Relaxed structures from a DFT study of EtNH2 adsorbed on bare anatase TiO2(101)

They can include metastable forms and reference structures, such as a clean host or a free molecule. Learned potentials proposed many of the starting structures, and made any amorphous part.

A slab (C2H7NO96Ti48), relaxed in r2SCAN+rVV10 with the first 36 atoms held:
154
Lattice="11.3252 0 0 0 10.2475 0 0 0 34" pbc="T T F"
O 3.773 1.525 5
O 7.548 1.525 5
O 11.323 1.525 5
O 1.885 6.649 5
O 5.661 6.649 5
O 9.436 6.649 5
O 1.886 3.627 5.66
O 5.661 3.627 5.66
O 9.436 3.627 5.66
O 3.773 8.751 5.66
O 7.548 8.751 5.66
O 11.323 8.751 5.66
Ti 3.774 3.12 5.878
Ti 7.549 3.12 5.878
Ti 11.324 3.12 5.878
Ti 1.886 8.243 5.878
Ti 5.661 8.243 5.878
Ti 9.436 8.243 5.878
Ti 3.773 0.345 6.408
Ti 7.548 0.345 6.408
Ti 11.323 0.345 6.408
O 3.773 5.083 6.402
O 7.548 5.083 6.402
O 11.323 5.083 6.402
Ti 1.885 5.469 6.408
Ti 5.66 5.469 6.408
Ti 9.435 5.469 6.408
O 1.886 10.207 6.402
O 5.661 10.207 6.402
O 9.436 10.207 6.402
O 3.773 2.171 7.378
O 7.549 2.171 7.378
O 11.324 2.171 7.378
O 1.886 7.295 7.378
O 5.661 7.295 7.378
O 9.436 7.295 7.378
O 3.774 10.166 8.449
O 7.548 10.165 8.448
O 11.323 10.166 8.449
O 1.885 5.035 8.46
O 5.659 5.038 8.451
O 9.437 5.038 8.451
Ti 0 1.672 9.319
Ti 3.772 1.672 9.319
Ti 7.548 1.672 9.32
Ti 1.886 6.776 9.32
Ti 5.661 6.793 9.322
Ti 9.437 6.793 9.322
O 1.886 2.07 9.374
O 5.66 2.071 9.37
O 9.436 2.071 9.371
O -0.001 7.189 9.371
O 3.772 7.189 9.371
O 7.548 7.191 9.369
O 7.548 3.565 9.948
O 1.886 8.688 9.934
O 5.66 8.688 9.937
O 9.437 8.688 9.937
O 3.773 3.564 9.952
O 11.324 3.564 9.952
Ti 1.886 3.945 10.023
Ti 5.66 3.952 9.992
Ti 9.436 3.952 9.992
Ti 0.003 9.071 9.984
Ti 3.769 9.07 9.983
Ti 7.548 9.073 9.983
O 0.003 0.61 10.844
O 3.768 0.61 10.844
O 7.548 0.608 10.84
O 5.663 5.732 10.844
O 9.435 5.732 10.845
O 1.886 5.729 10.851
O 0.001 8.653 11.948
O 3.771 8.653 11.948
O 1.885 3.519 11.992
O 5.656 3.528 11.964
O 9.44 3.528 11.964
O 7.548 8.652 11.952
Ti 0 0.195 12.801
Ti 3.77 0.197 12.798
Ti 7.548 0.191 12.804
Ti 1.886 5.282 12.82
Ti 5.661 5.311 12.816
Ti 9.436 5.311 12.816
O 1.885 0.574 12.879
O 5.66 0.579 12.856
O 9.436 0.579 12.854
O -0.001 5.692 12.859
O 3.772 5.692 12.859
O 7.549 5.693 12.861
O 7.547 2.07 13.428
O 1.886 7.193 13.427
O 5.662 7.191 13.424
O 9.436 7.191 13.425
O 3.773 2.063 13.459
O 11.322 2.062 13.459
Ti 5.661 2.47 13.486
Ti 9.435 2.469 13.485
Ti 0.005 7.586 13.463
Ti 3.767 7.585 13.462
Ti 7.549 7.593 13.473
Ti 1.885 2.453 13.574
O 3.781 9.341 14.334
O 7.549 9.346 14.341
O 11.313 9.341 14.335
O 1.886 4.235 14.376
O 5.659 4.228 14.358
O 9.439 4.227 14.358
O 5.681 1.984 15.429
O 9.41 1.981 15.429
O 3.781 7.097 15.415
O 7.547 7.094 15.425
O 11.322 7.096 15.414
O 1.884 1.988 15.497
Ti 0.002 8.942 16.346
Ti 3.772 8.95 16.336
O 1.883 9.345 16.344
Ti 1.89 3.777 16.411
Ti 5.654 3.81 16.401
Ti 9.441 3.81 16.399
O -0.001 4.195 16.413
O 3.774 4.203 16.408
O 7.547 4.197 16.407
Ti 7.549 8.919 16.382
O 5.666 9.315 16.365
O 9.431 9.316 16.369
Ti 5.67 1.026 16.919
Ti 9.419 1.025 16.918
Ti 7.548 6.15 16.926
Ti 0.009 6.162 16.919
Ti 3.763 6.169 16.924
O 3.8 0.521 17.136
O 11.296 0.525 17.138
Ti 1.873 0.999 17.096
O 7.546 0.51 17.17
O 1.886 5.664 17.155
O 5.656 5.657 17.16
O 9.44 5.654 17.155
O 5.653 2.622 17.807
O 9.44 2.622 17.807
O 0.024 7.775 17.783
O 3.732 7.787 17.785
O 7.549 7.753 17.802
O 1.896 2.664 17.862
H 2.348 9.366 18.987
N 1.984 0.059 19.149
H 11.317 1.927 19.55
H 0.044 9.661 19.54
H 2.733 0.575 19.606
C 0.814 10.234 20.057
C 0.317 1.369 20.427
H 1.101 1.949 20.92
H 1.085 9.672 20.957
H 10.801 1.288 21.116

A slab (C2H7NO96Ti48), relaxed in r2SCAN+rVV10 with the first 36 atoms held:
154
Lattice="11.3252 0 0 0 10.2475 0 0 0 34" pbc="T T F"
O 3.773 1.525 5
O 7.548 1.525 5
O 11.323 1.525 5
O 1.885 6.649 5
O 5.661 6.649 5
O 9.436 6.649 5
O 1.886 3.627 5.66
O 5.661 3.627 5.66
O 9.436 3.627 5.66
O 3.773 8.751 5.66
O 7.548 8.751 5.66
O 11.323 8.751 5.66
Ti 3.774 3.12 5.878
Ti 7.549 3.12 5.878
Ti 11.324 3.12 5.878
Ti 1.886 8.243 5.878
Ti 5.661 8.243 5.878
Ti 9.436 8.243 5.878
Ti 3.773 0.345 6.408
Ti 7.548 0.345 6.408
Ti 11.323 0.345 6.408
O 3.773 5.083 6.402
O 7.548 5.083 6.402
O 11.323 5.083 6.402
Ti 1.885 5.469 6.408
Ti 5.66 5.469 6.408
Ti 9.435 5.469 6.408
O 1.886 10.207 6.402
O 5.661 10.207 6.402
O 9.436 10.207 6.402
O 3.773 2.171 7.378
O 7.549 2.171 7.378
O 11.324 2.171 7.378
O 1.886 7.295 7.378
O 5.661 7.295 7.378
O 9.436 7.295 7.378
O 3.774 10.167 8.45
O 7.548 10.166 8.448
O 11.323 10.167 8.45
O 1.886 5.035 8.461
O 5.659 5.038 8.452
O 9.437 5.038 8.452
Ti 0 1.673 9.319
Ti 3.772 1.673 9.319
Ti 7.549 1.673 9.32
Ti 1.886 6.776 9.32
Ti 5.661 6.793 9.322
Ti 9.436 6.793 9.322
O 1.886 2.071 9.374
O 5.66 2.072 9.37
O 9.437 2.072 9.371
O -0.001 7.19 9.371
O 3.772 7.19 9.371
O 7.548 7.192 9.368
O 7.548 3.565 9.949
O 1.886 8.688 9.933
O 5.66 8.688 9.937
O 9.436 8.688 9.937
O -0.001 3.564 9.953
O 3.773 3.564 9.953
Ti 1.886 3.946 10.024
Ti 5.66 3.952 9.993
Ti 9.437 3.952 9.993
Ti 0.003 9.07 9.984
Ti 3.769 9.07 9.983
Ti 7.548 9.073 9.983
O 0.004 0.611 10.844
O 3.768 0.611 10.844
O 7.549 0.609 10.84
O 5.662 5.733 10.845
O 9.434 5.733 10.845
O 1.885 5.729 10.852
O 0.001 8.653 11.948
O 3.77 8.653 11.947
O 1.886 3.52 11.995
O 5.656 3.529 11.965
O 9.441 3.529 11.965
O 7.548 8.653 11.951
Ti 0.001 0.197 12.799
Ti 3.77 0.198 12.797
Ti 7.549 0.192 12.804
Ti 1.885 5.282 12.823
Ti 5.661 5.312 12.817
Ti 9.436 5.312 12.817
O 1.886 0.576 12.881
O 5.66 0.581 12.855
O 9.437 0.58 12.856
O -0.001 5.692 12.86
O 3.772 5.693 12.858
O 7.548 5.694 12.862
O 7.549 2.072 13.427
O 1.885 7.193 13.427
O 5.661 7.192 13.425
O 9.435 7.192 13.425
O 3.773 2.063 13.463
O 11.324 2.063 13.461
Ti 5.661 2.47 13.486
Ti 9.436 2.471 13.487
Ti 0.005 7.586 13.463
Ti 3.766 7.585 13.461
Ti 7.548 7.595 13.473
Ti 1.886 2.455 13.578
O 3.782 9.341 14.333
O 7.548 9.347 14.34
O 11.315 9.342 14.334
O 1.886 4.237 14.38
O 5.655 4.23 14.359
O 9.439 4.229 14.359
O 5.691 1.987 15.429
O 9.412 1.986 15.431
O 3.775 7.096 15.415
O 7.548 7.096 15.426
O 11.322 7.097 15.416
O 1.883 1.991 15.502
Ti 11.323 8.948 16.338
Ti 3.775 8.951 16.333
O 1.885 9.346 16.345
Ti 1.883 3.774 16.42
Ti 5.653 3.815 16.4
Ti 9.441 3.813 16.402
O -0.001 4.201 16.415
O 3.77 4.201 16.419
O 7.547 4.201 16.408
Ti 7.55 8.921 16.382
O 5.668 9.317 16.363
O 9.429 9.318 16.361
Ti 5.677 1.028 16.918
Ti 9.422 1.029 16.921
Ti 0.009 6.17 16.926
Ti 3.759 6.171 16.926
Ti 7.547 6.152 16.927
O 3.804 0.528 17.119
O 11.292 0.523 17.137
Ti 1.888 0.992 17.096
O 7.549 0.51 17.173
O 1.884 5.666 17.164
O 5.654 5.66 17.158
O 9.439 5.659 17.159
O 5.655 2.625 17.806
O 9.438 2.626 17.808
O 0.022 7.788 17.785
O 3.743 7.791 17.785
O 7.549 7.755 17.802
O 1.88 2.655 17.871
H 2.581 9.468 19.074
N 1.892 10.219 19.119
H 0.992 9.747 19.182
H 3.782 1.934 19.539
C 2.123 0.793 20.33
H 1.433 1.637 20.287
H 4.256 0.445 20.378
C 3.555 1.285 20.384
H 1.888 0.207 21.224
H 3.723 1.849 21.302

A slab (C2H7NO96Ti48), relaxed in r2SCAN+rVV10 with the first 36 atoms held:
154
Lattice="11.3252 0 0 0 10.2475 0 0 0 34" pbc="T T F"
O 3.773 1.525 5
O 7.548 1.525 5
O 11.323 1.525 5
O 1.885 6.649 5
O 5.661 6.649 5
O 9.436 6.649 5
O 1.886 3.627 5.66
O 5.661 3.627 5.66
O 9.436 3.627 5.66
O 3.773 8.751 5.66
O 7.548 8.751 5.66
O 11.323 8.751 5.66
Ti 3.774 3.12 5.878
Ti 7.549 3.12 5.878
Ti 11.324 3.12 5.878
Ti 1.886 8.243 5.878
Ti 5.661 8.243 5.878
Ti 9.436 8.243 5.878
Ti 3.773 0.345 6.408
Ti 7.548 0.345 6.408
Ti 11.323 0.345 6.408
O 3.773 5.083 6.402
O 7.548 5.083 6.402
O 11.323 5.083 6.402
Ti 1.885 5.469 6.408
Ti 5.66 5.469 6.408
Ti 9.435 5.469 6.408
O 1.886 10.207 6.402
O 5.661 10.207 6.402
O 9.436 10.207 6.402
O 3.773 2.171 7.378
O 7.549 2.171 7.378
O 11.324 2.171 7.378
O 1.886 7.295 7.378
O 5.661 7.295 7.378
O 9.436 7.295 7.378
O 3.774 10.167 8.45
O 7.548 10.165 8.448
O 11.323 10.167 8.45
O 1.885 5.035 8.46
O 5.659 5.039 8.451
O 9.437 5.039 8.452
Ti 0 1.672 9.32
Ti 3.772 1.672 9.32
Ti 7.548 1.672 9.32
Ti 1.886 6.778 9.32
Ti 5.66 6.793 9.322
Ti 9.436 6.793 9.322
O 1.886 2.071 9.374
O 5.66 2.071 9.371
O 9.436 2.071 9.371
O -0.001 7.19 9.371
O 3.772 7.19 9.371
O 7.548 7.192 9.368
O 7.548 3.565 9.948
O 1.886 8.689 9.934
O 5.66 8.688 9.938
O 9.436 8.688 9.938
O 3.773 3.564 9.951
O 11.324 3.564 9.952
Ti 1.886 3.946 10.021
Ti 5.66 3.952 9.992
Ti 9.436 3.952 9.992
Ti 0.003 9.071 9.984
Ti 3.769 9.071 9.984
Ti 7.548 9.073 9.984
O 0.003 0.61 10.844
O 3.768 0.61 10.844
O 7.548 0.608 10.841
O 5.663 5.732 10.844
O 9.434 5.733 10.845
O 1.886 5.73 10.85
O 0.001 8.652 11.949
O 3.77 8.653 11.948
O 1.886 3.52 11.991
O 5.656 3.529 11.963
O 9.44 3.529 11.964
O 7.548 8.652 11.953
Ti 0.001 0.195 12.8
Ti 3.77 0.195 12.801
Ti 7.548 0.19 12.805
Ti 1.886 5.284 12.822
Ti 5.661 5.311 12.816
Ti 9.436 5.311 12.817
O 1.886 0.574 12.88
O 5.66 0.579 12.855
O 9.436 0.578 12.857
O 3.772 5.692 12.858
O 7.548 5.693 12.862
O 11.324 5.693 12.859
O 7.549 2.071 13.426
O 1.885 7.193 13.429
O 5.661 7.191 13.426
O 9.435 7.191 13.426
O 3.773 2.062 13.461
O 11.323 2.063 13.455
Ti 5.661 2.47 13.484
Ti 9.435 2.47 13.485
Ti 0.004 7.585 13.464
Ti 3.767 7.585 13.463
Ti 7.548 7.593 13.474
Ti 1.885 2.456 13.569
O 3.784 9.34 14.335
O 7.546 9.345 14.343
O 11.314 9.341 14.336
O 1.886 4.237 14.375
O 5.658 4.227 14.358
O 9.439 4.227 14.359
O 5.691 1.983 15.428
O 9.414 1.982 15.428
O 3.776 7.094 15.416
O 7.548 7.092 15.427
O 11.318 7.094 15.417
O 1.878 1.992 15.493
Ti 3.77 8.94 16.343
Ti 11.322 8.944 16.343
O 1.885 9.34 16.344
Ti 1.886 3.774 16.416
Ti 5.655 3.808 16.4
Ti 9.443 3.807 16.401
O -0.001 4.197 16.414
O 3.773 4.196 16.409
O 7.549 4.194 16.409
Ti 7.547 8.915 16.384
O 5.666 9.311 16.373
O 9.429 9.31 16.367
Ti 5.676 1.024 16.916
Ti 9.424 1.022 16.917
Ti 7.549 6.146 16.927
Ti 0.01 6.164 16.925
Ti 3.763 6.162 16.923
O 3.798 0.526 17.113
O 11.295 0.519 17.133
Ti 1.895 0.993 17.079
O 7.549 0.507 17.17
O 1.886 5.66 17.16
O 5.657 5.652 17.159
O 9.441 5.654 17.16
O 5.651 2.618 17.807
O 9.442 2.618 17.807
O 7.548 7.748 17.804
O 0.035 7.78 17.789
O 3.744 7.777 17.786
O 1.895 2.656 17.863
N 1.82 0.104 19.141
H 1.546 9.372 19.057
H 1.034 0.583 19.573
H 3.785 9.842 19.575
C 3.01 0.225 20.01
H 3.35 1.261 19.951
C 2.735 10.066 21.446
H 2.405 9.026 21.501
H 1.962 0.447 21.894
H 3.638 10.164 22.05
